Relaxed structures from a DFT study of interstitial F at the 30° Shockley partial in Si (Fd-3m)

They can include metastable forms and reference structures, such as a clean host or a free molecule. Learned potentials proposed many of the starting structures, and made any amorphous part.

The defect in the dipole's cell (FSi576, net moment 1 μB), relaxed in r2SCAN:
577
Lattice="20.5541 -18.8822 0.9265 19.5229 18.8822 -0.7957 0 0 15.3992" pbc="T T T"
Si 11.992 9.03 -0.316
Si 27.569 9.821 -0.26
Si 25.386 6.667 -0.171
Si 25.364 9.017 -0.181
Si 14.233 9.809 -0.201
Si 14.259 12.176 -0.181
Si 16.55 3.532 -0.082
Si 23.231 3.528 -0.066
Si 16.5 5.888 -0.149
Si 23.175 5.88 -0.121
Si 18.725 6.667 -0.12
Si 18.707 9.023 -0.136
Si 20.93 9.806 -0.132
Si 20.939 12.163 -0.104
Si 23.159 12.949 -0.13
Si 16.501 12.953 -0.114
Si 23.194 15.305 -0.064
Si 21.022 2.739 -0.042
Si 16.56 15.313 -0.041
Si 18.802 16.107 -0.016
Si 12.378 -0.411 0.142
Si 18.916 -0.398 0.087
Si 14.549 0.389 0.07
Si 21.123 0.386 0.071
Si 12.422 -2.779 0.267
Si 25.758 -2.745 0.258
Si 28.093 -6.654 0.404
Si 10.288 -6.035 0.436
Si 10.284 -3.727 0.437
Si 30.337 -3.429 0.44
Si 30.329 -5.826 0.503
Si 8.049 -6.728 0.558
Si 5.877 -2.771 0.672
Si 32.629 -2.742 0.816
Si 5.953 -0.391 0.849
Si 3.789 0.41 0.941
Si 39.546 -0.407 1.073
Si 37.351 0.395 1.124
Si 4.064 2.765 1.163
Si 6.332 3.531 1.244
Si 33.007 -0.427 1.259
Si 6.377 5.895 1.32
Si 30.934 0.606 1.371
Si 33.14 3.625 1.417
Si 33.146 5.959 1.472
Si 8.626 6.649 1.519
Si 30.933 2.918 1.626
Si 28.705 6.709 1.615
Si 28.69 9.049 1.637
Si 10.874 9.843 1.581
Si 9.185 -0.624 1.717
Si 10.949 2.694 1.681
Si 13.136 5.88 1.682
Si 26.509 5.89 1.743
Si 15.357 9.029 1.738
Si 13.173 3.517 1.763
Si 26.559 3.535 1.792
Si 19.843 5.88 1.813
Si 15.367 6.667 1.76
Si 22.06 6.663 1.803
Si 22.038 9.016 1.789
Si 17.59 9.809 1.785
Si 24.254 9.798 1.752
Si 24.254 12.147 1.776
Si 17.607 12.168 1.813
Si 19.837 12.953 1.83
Si 17.68 2.743 1.865
Si 24.357 2.742 1.859
Si 19.897 3.525 1.871
Si 19.888 15.31 1.901
Si 22.114 16.107 1.884
Si 15.595 -0.4 2.043
Si 22.278 -0.401 1.99
Si 28.906 -0.374 1.988
Si 11.245 0.368 2.038
Si 17.8 0.391 2.006
Si 24.485 0.389 1.958
Si 17.961 -16.116 2.094
Si 20.188 -15.32 2.078
Si 20.179 -3.535 2.115
Si 15.725 -2.754 2.13
Si 22.397 -2.753 2.122
Si 20.239 -12.962 2.15
Si 22.469 -12.178 2.168
Si 15.832 -12.149 2.2
Si 15.826 -9.803 2.228
Si 22.487 -9.818 2.197
Si 18.041 -9.022 2.192
Si 24.72 -9.038 2.245
Si 18.017 -6.671 2.18
Si 24.712 -6.676 2.224
Si 13.57 -5.906 2.243
Si 20.234 -5.889 2.171
Si 13.527 -3.553 2.193
Si 26.911 -3.523 2.222
Si 11.388 -9.066 2.348
Si 26.944 -5.887 2.302
Si 9.169 -2.884 2.328
Si 29.142 -2.708 2.309
Si 29.2 -9.851 2.404
Si 11.375 -6.728 2.371
Si 31.448 -6.655 2.466
Si 6.942 -5.955 2.5
Si 6.961 -3.617 2.546
Si 33.701 -5.915 2.666
Si 33.747 -3.553 2.741
Si 7.257 0.366 2.698
Si 36.011 -2.774 2.82
Si 2.72 -0.407 2.859
Si 0.53 0.399 2.911
Si 36.278 -0.417 3.055
Si 34.116 0.407 3.157
Si 7.478 2.707 3.152
Si 34.193 2.781 3.309
Si 32.033 6.713 3.42
Si 9.748 3.433 3.538
Si 9.752 5.825 3.479
Si 29.804 5.986 3.539
Si 11.992 9.031 3.534
Si 29.812 3.661 3.554
Si 11.987 6.649 3.579
Si 27.581 9.813 3.584
Si 14.317 2.736 3.729
Si 27.66 2.767 3.729
Si 16.494 5.883 3.701
Si 23.183 5.881 3.725
Si 18.721 6.665 3.729
Si 25.394 6.672 3.673
Si 18.706 9.022 3.712
Si 25.369 9.022 3.665
Si 14.232 9.81 3.653
Si 20.931 9.807 3.716
Si 14.255 12.178 3.678
Si 20.946 12.164 3.743
Si 16.496 12.953 3.741
Si 23.168 12.951 3.717
Si 21.028 2.741 3.804
Si 16.543 3.525 3.768
Si 23.236 3.527 3.778
Si 16.549 15.312 3.818
Si 23.216 15.308 3.78
Si 18.79 16.105 3.84
Si 18.953 -0.397 3.922
Si 25.577 -0.396 3.914
Si 14.437 0.386 3.95
Si 21.156 0.388 3.903
Si 27.774 0.411 3.882
Si 21.276 -16.116 3.995
Si 16.884 -15.312 4.045
Si 23.518 -15.321 4.022
Si 19.055 -2.751 4.029
Si 12.225 -0.429 4.047
Si 16.917 -12.955 4.111
Si 23.575 -12.962 4.096
Si 19.138 -12.171 4.085
Si 19.146 -9.814 4.114
Si 21.37 -9.032 4.119
Si 21.352 -6.675 4.105
Si 16.902 -5.893 4.106
Si 23.579 -5.896 4.133
Si 16.848 -3.54 4.054
Si 23.529 -3.538 4.068
Si 12.415 -2.775 4.123
Si 25.753 -2.747 4.109
Si 25.817 -12.188 4.162
Si 12.508 -9.837 4.243
Si 25.842 -9.821 4.184
Si 14.713 -9.031 4.164
Si 14.692 -6.681 4.156
Si 28.083 -9.041 4.302
Si 28.089 -6.662 4.256
Si 10.245 -5.915 4.292
Si 10.225 -3.554 4.3
Si 30.335 -3.458 4.3
Si 8.045 -6.724 4.407
Si 30.327 -5.845 4.358
Si 5.919 -2.791 4.513
Si 6.133 -0.429 4.636
Si 32.616 -2.747 4.657
Si 3.926 0.392 4.745
Si 32.928 -0.411 5.007
Si 39.502 -0.409 4.956
Si 37.312 0.395 5.022
Si 4.084 2.756 5.002
Si 6.346 3.52 5.077
Si 30.88 0.617 5.163
Si 6.385 5.888 5.161
Si 33.136 3.62 5.264
Si 33.138 5.956 5.328
Si 30.927 2.898 5.443
Si 8.631 6.646 5.365
Si 10.875 9.84 5.433
Si 10.922 2.68 5.546
Si 13.127 5.869 5.535
Si 28.701 6.715 5.493
Si 28.689 9.054 5.498
Si 13.158 3.501 5.617
Si 26.541 3.549 5.648
Si 26.501 5.9 5.596
Si 15.361 6.659 5.611
Si 22.061 6.663 5.647
Si 15.356 9.021 5.587
Si 22.038 9.015 5.636
Si 17.59 9.803 5.634
Si 24.253 9.797 5.6
Si 24.25 12.145 5.629
Si 17.684 2.744 5.71
Si 24.345 2.743 5.713
Si 19.899 3.527 5.716
Si 19.845 5.881 5.659
Si 17.612 12.163 5.66
Si 19.842 12.95 5.676
Si 19.897 15.308 5.744
Si 22.124 16.107 5.724
Si 15.628 -0.401 5.847
Si 28.914 -0.391 5.824
Si 17.823 0.392 5.825
Si 24.455 0.389 5.825
Si 20.183 -15.318 5.935
Si 22.255 -0.402 5.851
Si 17.956 -16.116 5.955
Si 20.235 -12.961 6.004
Si 22.465 -12.175 6.021
Si 22.485 -9.816 6.049
Si 18.038 -9.025 6.044
Si 18.014 -6.672 6.034
Si 20.231 -5.891 6.023
Si 13.533 -3.556 6.041
Si 20.175 -3.537 5.967
Si 15.73 -2.755 5.971
Si 22.392 -2.755 5.973
Si 11.09 0.348 5.988
Si 15.826 -12.154 6.051
Si 15.823 -9.805 6.081
Si 24.718 -9.038 6.097
Si 24.71 -6.676 6.075
Si 13.575 -5.909 6.085
Si 26.906 -3.525 6.073
Si 11.388 -9.068 6.172
Si 11.378 -6.732 6.172
Si 26.943 -5.889 6.153
Si 29.142 -2.722 6.161
Si 29.201 -9.853 6.253
Si 31.445 -6.66 6.323
Si 9.144 -2.873 6.306
Si 6.936 -5.958 6.354
Si 6.944 -3.621 6.424
Si 33.691 -5.899 6.52
Si 33.73 -3.529 6.602
Si 7.094 0.395 6.649
Si 35.994 -2.766 6.675
Si 2.782 -0.406 6.657
Si 0.589 0.397 6.721
Si 36.154 -0.401 6.923
Si 9.143 -0.621 6.962
Si 33.937 0.416 7.02
Si 7.449 2.725 7.022
Si 34.16 2.778 7.168
Si 9.746 5.83 7.333
Si 32.025 6.722 7.276
Si 9.733 3.442 7.394
Si 29.825 3.595 7.412
Si 29.814 5.942 7.4
Si 11.985 6.648 7.431
Si 11.993 9.028 7.384
Si 27.567 9.823 7.43
Si 16.501 5.886 7.55
Si 25.381 6.673 7.525
Si 25.362 9.021 7.516
Si 14.233 9.809 7.498
Si 14.259 12.177 7.519
Si 14.331 2.736 7.576
Si 27.647 2.771 7.573
Si 16.551 3.53 7.616
Si 23.224 3.529 7.629
Si 23.172 5.882 7.575
Si 18.726 6.666 7.578
Si 18.708 9.022 7.562
Si 20.932 9.805 7.566
Si 20.941 12.161 7.594
Si 23.16 12.948 7.568
Si 16.502 12.952 7.584
Si 23.196 15.304 7.633
Si 27.774 0.42 7.702
Si 21.016 2.74 7.654
Si 16.56 15.311 7.656
Si 18.803 16.105 7.682
Si 21.291 -16.116 7.838
Si 12.379 -0.411 7.841
Si 18.912 -0.399 7.778
Si 25.584 -0.4 7.758
Si 14.551 0.389 7.769
Si 21.117 0.386 7.756
Si 16.863 -15.32 7.899
Si 23.53 -15.324 7.862
Si 23.581 -12.965 7.94
Si 19.13 -12.176 7.937
Si 16.839 -3.537 7.905
Si 23.525 -3.54 7.918
Si 19.047 -2.751 7.88
Si 16.908 -12.962 7.963
Si 25.823 -12.194 8.007
Si 19.144 -9.818 7.965
Si 25.844 -9.826 8.032
Si 14.707 -9.031 8.016
Si 21.368 -9.034 7.97
Si 14.682 -6.682 8.009
Si 21.351 -6.677 7.955
Si 16.893 -5.891 7.958
Si 23.577 -5.897 7.984
Si 12.422 -2.779 7.966
Si 25.748 -2.75 7.961
Si 12.493 -9.815 8.096
Si 28.086 -6.664 8.108
Si 10.288 -6.036 8.135
Si 10.284 -3.727 8.136
Si 28.082 -9.044 8.151
Si 30.323 -5.844 8.211
Si 30.328 -3.456 8.16
Si 8.048 -6.727 8.252
Si 5.879 -2.772 8.37
Si 32.597 -2.716 8.526
Si 5.957 -0.391 8.546
Si 3.795 0.41 8.637
Si 39.551 -0.409 8.763
Si 37.357 0.396 8.813
Si 4.066 2.764 8.862
Si 6.334 3.53 8.943
Si 32.815 -0.371 8.962
Si 6.378 5.894 9.02
Si 33.113 3.608 9.132
Si 33.132 5.947 9.178
Si 8.626 6.647 9.22
Si 30.9 2.887 9.348
Si 28.687 6.741 9.318
Si 28.682 9.073 9.336
Si 10.876 9.838 9.282
Si 9.187 -0.624 9.417
Si 10.95 2.694 9.381
Si 13.137 5.879 9.382
Si 26.497 5.905 9.442
Si 15.359 9.027 9.435
Si 13.174 3.516 9.463
Si 26.535 3.553 9.498
Si 19.843 5.88 9.512
Si 15.368 6.666 9.459
Si 22.06 6.663 9.502
Si 22.038 9.016 9.488
Si 17.591 9.807 9.483
Si 24.254 9.799 9.452
Si 24.254 12.148 9.476
Si 17.61 12.166 9.51
Si 19.839 12.951 9.528
Si 17.68 2.743 9.564
Si 24.339 2.747 9.558
Si 19.897 3.525 9.57
Si 19.891 15.308 9.598
Si 22.116 16.105 9.582
Si 15.597 -0.4 9.742
Si 22.242 -0.403 9.684
Si 28.817 -0.38 9.658
Si 11.246 0.368 9.738
Si 17.803 0.391 9.704
Si 24.434 0.392 9.653
Si 17.965 -16.118 9.795
Si 20.191 -15.321 9.777
Si 20.173 -3.538 9.815
Si 15.725 -2.753 9.829
Si 22.388 -2.755 9.822
Si 20.239 -12.963 9.85
Si 15.82 -12.158 9.903
Si 22.469 -12.179 9.868
Si 15.821 -9.809 9.929
Si 22.485 -9.82 9.898
Si 18.036 -9.027 9.893
Si 24.718 -9.041 9.946
Si 18.013 -6.674 9.88
Si 24.706 -6.679 9.925
Si 13.57 -5.904 9.943
Si 20.23 -5.892 9.871
Si 13.527 -3.551 9.893
Si 26.897 -3.528 9.925
Si 30.882 0.622 9.934
Si 11.386 -9.062 10.05
Si 26.937 -5.891 10.004
Si 9.17 -2.884 10.028
Si 29.121 -2.707 10.009
Si 29.201 -9.852 10.105
Si 11.375 -6.724 10.072
Si 31.452 -6.663 10.168
Si 6.942 -5.955 10.197
Si 6.961 -3.617 10.245
Si 33.7 -5.906 10.36
Si 33.745 -3.54 10.433
Si 7.257 0.365 10.398
Si 36.014 -2.775 10.514
Si 2.727 -0.408 10.553
Si 0.54 0.399 10.601
Si 36.287 -0.42 10.73
Si 34.119 0.377 10.817
Si 7.478 2.706 10.852
Si 34.197 2.759 11.004
Si 32.026 6.715 11.124
Si 9.748 3.433 11.238
Si 29.785 3.724 11.237
Si 9.753 5.824 11.179
Si 29.783 6.032 11.241
Si 11.994 9.028 11.235
Si 11.988 6.648 11.28
Si 14.233 9.81 11.348
Si 27.575 9.825 11.286
Si 14.318 2.736 11.43
Si 27.646 2.771 11.414
Si 16.495 5.883 11.401
Si 23.179 5.883 11.427
Si 18.722 6.664 11.429
Si 25.388 6.676 11.378
Si 18.707 9.022 11.412
Si 25.366 9.026 11.368
Si 20.931 9.806 11.417
Si 14.257 12.177 11.369
Si 20.946 12.164 11.443
Si 16.499 12.95 11.437
Si 23.168 12.95 11.417
Si 27.657 0.401 11.529
Si 21.023 2.742 11.506
Si 16.544 3.525 11.469
Si 23.231 3.53 11.483
Si 16.555 15.309 11.51
Si 23.216 15.308 11.48
Si 18.794 16.104 11.535
Si 18.947 -0.397 11.626
Si 25.494 -0.402 11.61
Si 21.147 0.389 11.609
Si 21.279 -16.116 11.693
Si 16.881 -15.316 11.741
Si 23.52 -15.321 11.72
Si 19.054 -2.751 11.73
Si 12.227 -0.428 11.748
Si 14.44 0.386 11.65
Si 16.916 -12.96 11.809
Si 23.577 -12.962 11.795
Si 19.136 -12.173 11.784
Si 19.144 -9.817 11.814
Si 21.368 -9.035 11.819
Si 21.348 -6.678 11.805
Si 16.901 -5.892 11.806
Si 23.573 -5.9 11.834
Si 16.847 -3.54 11.754
Si 23.519 -3.544 11.769
Si 12.416 -2.773 11.824
Si 25.737 -2.747 11.81
Si 25.819 -12.187 11.862
Si 12.508 -9.835 11.944
Si 25.843 -9.82 11.884
Si 14.712 -9.029 11.864
Si 14.692 -6.68 11.856
Si 28.083 -9.04 12.001
Si 28.091 -6.66 11.955
Si 10.244 -5.912 11.993
Si 10.225 -3.552 12
Si 30.344 -3.454 11.992
Si 8.042 -6.715 12.108
Si 30.33 -5.841 12.052
Si 5.919 -2.793 12.214
Si 6.131 -0.43 12.337
Si 32.63 -2.732 12.353
Si 3.923 0.391 12.445
Si 30.907 0.609 12.371
Si 39.516 -0.41 12.642
Si 32.967 -0.397 12.71
Si 37.333 0.397 12.694
Si 4.083 2.756 12.702
Si 6.346 3.52 12.777
Si 33.128 3.604 12.949
Si 6.385 5.888 12.861
Si 33.139 5.944 13.023
Si 30.923 2.862 13.056
Si 8.631 6.647 13.065
Si 10.875 9.843 13.131
Si 10.922 2.68 13.246
Si 13.127 5.869 13.236
Si 28.689 6.738 13.197
Si 28.684 9.07 13.201
Si 13.158 3.501 13.318
Si 26.547 3.542 13.349
Si 26.5 5.897 13.298
Si 15.361 6.66 13.31
Si 15.356 9.023 13.285
Si 22.037 9.016 13.339
Si 17.59 9.804 13.334
Si 24.252 9.797 13.304
Si 24.249 12.146 13.332
Si 28.939 -0.351 13.359
Si 17.684 2.745 13.412
Si 24.347 2.745 13.415
Si 19.9 3.527 13.42
Si 19.845 5.881 13.361
Si 22.061 6.663 13.351
Si 17.612 12.164 13.36
Si 19.841 12.951 13.376
Si 19.895 15.309 13.444
Si 22.123 16.107 13.424
Si 17.825 0.393 13.531
Si 24.439 0.392 13.542
Si 17.961 -16.116 13.648
Si 20.186 -15.317 13.632
Si 15.63 -0.4 13.55
Si 22.243 -0.402 13.562
Si 20.238 -12.96 13.701
Si 15.825 -12.156 13.748
Si 22.467 -12.173 13.72
Si 22.487 -9.814 13.748
Si 18.038 -9.026 13.744
Si 18.013 -6.673 13.734
Si 20.23 -5.892 13.724
Si 13.533 -3.555 13.742
Si 20.174 -3.537 13.668
Si 15.73 -2.754 13.671
Si 22.39 -2.755 13.676
Si 11.089 0.348 13.688
Si 15.822 -9.807 13.779
Si 24.721 -9.033 13.796
Si 24.715 -6.67 13.773
Si 13.575 -5.907 13.785
Si 26.948 -5.876 13.849
Si 26.916 -3.508 13.767
Si 29.149 -2.677 13.829
Si 11.387 -9.065 13.873
Si 11.379 -6.729 13.872
Si 29.202 -9.852 13.952
Si 31.448 -6.656 14.018
Si 9.143 -2.873 14.006
Si 6.935 -5.957 14.059
Si 6.943 -3.621 14.127
Si 33.698 -5.906 14.213
Si 33.745 -3.542 14.286
Si 36.007 -2.769 14.368
Si 2.776 -0.405 14.358
Si 0.582 0.398 14.423
Si 7.091 0.394 14.351
Si 36.208 -0.406 14.597
Si 9.142 -0.621 14.661
Si 34.02 0.401 14.696
Si 7.448 2.724 14.722
Si 34.17 2.77 14.853
Si 9.745 5.83 15.032
Si 32.03 6.72 14.967
F 30.769 0.511 15.124
Si 9.732 3.442 15.093
Si 29.849 3.583 15.061
Si 29.822 5.931 15.072
Si 11.984 6.65 15.13
Si 14.331 2.736 15.276
Si 27.674 2.752 15.264
Si 25.623 -0.395 15.446
Si 27.834 0.397 15.35
Si 21.289 -16.115 15.538
Si 16.866 -15.318 15.592
Si 23.529 -15.323 15.562
Si 23.582 -12.963 15.639
Si 19.134 -12.173 15.635
Si 16.84 -3.537 15.606
Si 23.533 -3.537 15.617
Si 19.049 -2.751 15.582
Si 16.913 -12.96 15.658
Si 25.824 -12.192 15.706
Si 19.146 -9.816 15.664
Si 25.847 -9.822 15.731
Si 14.708 -9.031 15.714
Si 21.37 -9.032 15.669
Si 14.683 -6.682 15.708
Si 21.355 -6.675 15.654
Si 16.893 -5.89 15.658
Si 23.581 -5.894 15.682
Si 12.495 -9.817 15.792
Si 28.086 -9.037 15.849
